Relaxed structures: Fm-3m LiF(100) on F-43m TmNiSb(100)

5 cells of LiF(100) on 2 of TmNiSb(100), with [031] along [001]; the film is strained by −0.6% and −0.6% in the plane and +0.6% along its normal. The learned potential PET-MAD placed the film on the substrate, for up to three pairs of terminations. DFT then relaxed up to 6 Å on each side of the interface, with the rest of the substrate held and the rest of the film rigid, and the same atoms of each slab alone.

The interface (45 F, 45 Li, 16 Ni, 16 Sb and 16 Tm atoms), relaxed in r2SCAN+rVV10:
138
Lattice="4.4076 4.4076 0 -4.4076 4.4076 0 0 0 56" pbc="T T F"
Ni 0.001 6.614 6.796
Tm -2.122 2.207 8.016
Tm 2.119 2.208 8.016
Sb -0.003 4.422 7.989
Sb -0.002 8.805 7.986
Ni -2.203 4.411 9.604
Ni 2.203 4.41 9.605
Sb -2.198 2.204 11.173
Sb 2.193 2.205 11.174
Tm -0.001 4.415 11.177
Tm -0.001 8.809 11.177
Ni 0 2.204 12.768
Ni 0 6.611 12.768
Sb 0 0 14.326
Tm -2.204 2.204 14.326
Tm 2.204 2.204 14.326
Sb 0 4.408 14.326
Ni -2.204 4.408 15.885
Ni 2.204 4.408 15.885
Tm 0 0 17.443
Sb -2.204 2.204 17.443
Sb 2.204 2.204 17.443
Tm 0 4.408 17.443
Ni 0 2.204 19.001
Ni 0 6.611 19.001
Sb 0 0 20.56
Tm -2.204 2.204 20.56
Tm 2.204 2.204 20.56
Sb 0 4.408 20.56
Ni -2.204 4.408 22.118
Ni 2.204 4.408 22.118
Tm 0 0 23.676
Sb -2.204 2.204 23.676
Sb 2.204 2.204 23.676
Tm 0 4.408 23.676
Ni 0 2.204 25.234
Ni 0 6.611 25.234
Tm -2.193 2.204 26.772
Tm 2.194 2.203 26.772
Sb -0.003 4.416 26.791
Sb 0.004 8.807 26.792
Ni -2.204 4.407 28.312
Ni 2.204 4.408 28.301
Sb -2.199 2.244 29.886
Tm 0.058 4.483 29.891
Sb -2.206 6.573 29.882
Tm -0.058 8.741 29.895
Ni 0.003 2.206 31.085
F 3.608 4.018 32.785
F 0.828 4.797 32.807
Li 1.851 3.064 32.914
Li 2.581 5.751 32.921
Li 0.014 6.611 32.931
F 0.013 2.203 33.132
F -2.649 3.09 33.193
Li -0.93 3.973 33.18
Li -3.452 4.842 33.177
F -1.733 5.726 33.19
Li 0.013 2.203 35.09
Li -2.643 3.057 35.092
F 1.785 3.116 35.064
F -0.849 3.964 35.111
Li 3.535 3.963 35.105
F -3.535 4.85 35.11
Li 0.896 4.85 35.099
F 2.647 5.696 35.061
Li -1.741 5.758 35.09
F 0.011 6.611 35.092
F 0.011 2.202 37.086
F -2.63 3.08 37.088
Li 1.773 3.087 37.081
Li -0.871 3.967 37.082
F 3.537 3.964 37.086
Li -3.513 4.846 37.082
F 0.894 4.849 37.085
F -1.755 5.733 37.088
Li 2.657 5.726 37.082
Li 0.011 6.61 37.082
Li 0.011 2.202 39.083
Li -2.633 3.084 39.083
F 1.774 3.084 39.083
F -0.87 3.965 39.083
Li 3.537 3.965 39.083
F -3.515 4.847 39.083
Li 0.893 4.847 39.083
Li -1.752 5.728 39.083
F 2.656 5.728 39.083
F 0.011 6.61 39.083
F 0.011 2.202 41.079
F -2.633 3.084 41.079
Li 1.774 3.084 41.079
Li -0.87 3.965 41.079
F 3.537 3.965 41.079
Li -3.515 4.847 41.079
F 0.893 4.847 41.079
F -1.752 5.728 41.079
Li 2.656 5.728 41.079
Li 0.011 6.61 41.079
Li 0.011 2.202 43.075
Li -2.633 3.084 43.075
F 1.774 3.084 43.075
F -0.87 3.965 43.075
Li 3.537 3.965 43.075
F -3.515 4.847 43.075
Li 0.893 4.847 43.075
Li -1.752 5.728 43.075
F 2.656 5.728 43.075
F 0.011 6.61 43.075
F 0.011 2.202 45.071
F -2.633 3.084 45.071
Li 1.774 3.084 45.071
Li -0.87 3.965 45.071
F 3.537 3.965 45.071
Li -3.515 4.847 45.071
F 0.893 4.847 45.071
F -1.752 5.728 45.071
Li 2.656 5.728 45.071
Li 0.011 6.61 45.071
Li 0.015 2.204 47.079
Li -2.629 3.085 47.079
F 1.777 3.084 47.068
F -0.868 3.965 47.068
Li 3.541 3.967 47.079
F -3.512 4.847 47.068
Li 0.897 4.848 47.079
Li -1.748 5.73 47.079
F 2.658 5.728 47.068
F 0.014 6.61 47.068
Li 1.776 3.083 49.02
Li -0.868 3.965 49.02
Li -3.513 4.846 49.02
Li 2.658 5.728 49.02
Li 0.013 6.609 49.02
F 0.016 2.203 49.102
F -2.629 3.084 49.102
F 3.542 3.966 49.102
F 0.897 4.847 49.102
F -1.747 5.729 49.102

The strained slab of Fm-3m LiF(100) alone (45 F and 45 Li atoms), relaxed in r2SCAN+rVV10:
90
Lattice="4.4076 4.4076 0 -4.4076 4.4076 0 0 0 30.24" pbc="T T F"
F 0.022 2.201 7.111
F -2.622 3.083 7.111
F 3.548 3.964 7.111
F 0.904 4.846 7.111
F -1.741 5.728 7.111
Li 1.784 3.082 7.17
Li -0.86 3.964 7.17
Li -3.505 4.845 7.17
Li 2.666 5.727 7.17
Li 0.021 6.608 7.17
Li 0.021 2.201 9.12
Li -2.624 3.083 9.12
F 1.785 3.083 9.133
F -0.86 3.965 9.133
Li 3.547 3.964 9.12
F -3.504 4.846 9.133
Li 0.902 4.846 9.12
Li -1.742 5.727 9.12
F 2.666 5.728 9.133
F 0.022 6.609 9.133
F 0.021 2.202 11.125
F -2.623 3.083 11.125
Li 1.783 3.083 11.127
Li -0.862 3.965 11.127
F 3.547 3.965 11.125
Li -3.506 4.846 11.127
F 0.902 4.846 11.125
F -1.742 5.728 11.125
Li 2.664 5.728 11.127
Li 0.019 6.609 11.127
Li 0.02 2.202 13.126
Li -2.625 3.084 13.126
F 1.783 3.084 13.126
F -0.862 3.965 13.126
Li 3.546 3.965 13.126
F -3.506 4.847 13.126
Li 0.901 4.847 13.126
Li -1.743 5.728 13.126
F 2.664 5.728 13.126
F 0.02 6.61 13.126
F 0.02 2.202 15.121
F -2.625 3.084 15.121
Li 1.783 3.084 15.121
Li -0.862 3.965 15.121
F 3.546 3.965 15.121
Li -3.506 4.847 15.121
F 0.901 4.847 15.121
F -1.743 5.728 15.121
Li 2.664 5.728 15.121
Li 0.02 6.61 15.121
Li 0.02 2.202 17.117
Li -2.625 3.084 17.117
F 1.783 3.084 17.117
F -0.862 3.965 17.117
Li 3.546 3.965 17.117
F -3.506 4.847 17.117
Li 0.901 4.847 17.117
Li -1.743 5.728 17.117
F 2.664 5.728 17.117
F 0.02 6.61 17.117
F 0.02 2.202 19.113
F -2.625 3.084 19.113
Li 1.783 3.084 19.113
Li -0.862 3.965 19.113
F 3.546 3.965 19.113
Li -3.506 4.847 19.113
F 0.901 4.847 19.113
F -1.743 5.728 19.113
Li 2.664 5.728 19.113
Li 0.02 6.61 19.113
Li 0.024 2.204 21.122
Li -2.621 3.085 21.122
F 1.785 3.084 21.111
F -0.859 3.965 21.111
Li 3.55 3.967 21.122
F -3.504 4.847 21.111
Li 0.905 4.848 21.122
Li -1.739 5.73 21.122
F 2.667 5.728 21.111
F 0.022 6.61 21.111
F 0.024 2.203 23.145
F -2.621 3.084 23.145
Li 1.784 3.083 23.063
Li -0.86 3.965 23.063
F 3.55 3.966 23.145
Li -3.505 4.846 23.063
F 0.906 4.847 23.145
F -1.739 5.729 23.145
Li 2.666 5.728 23.063
Li 0.021 6.609 23.063
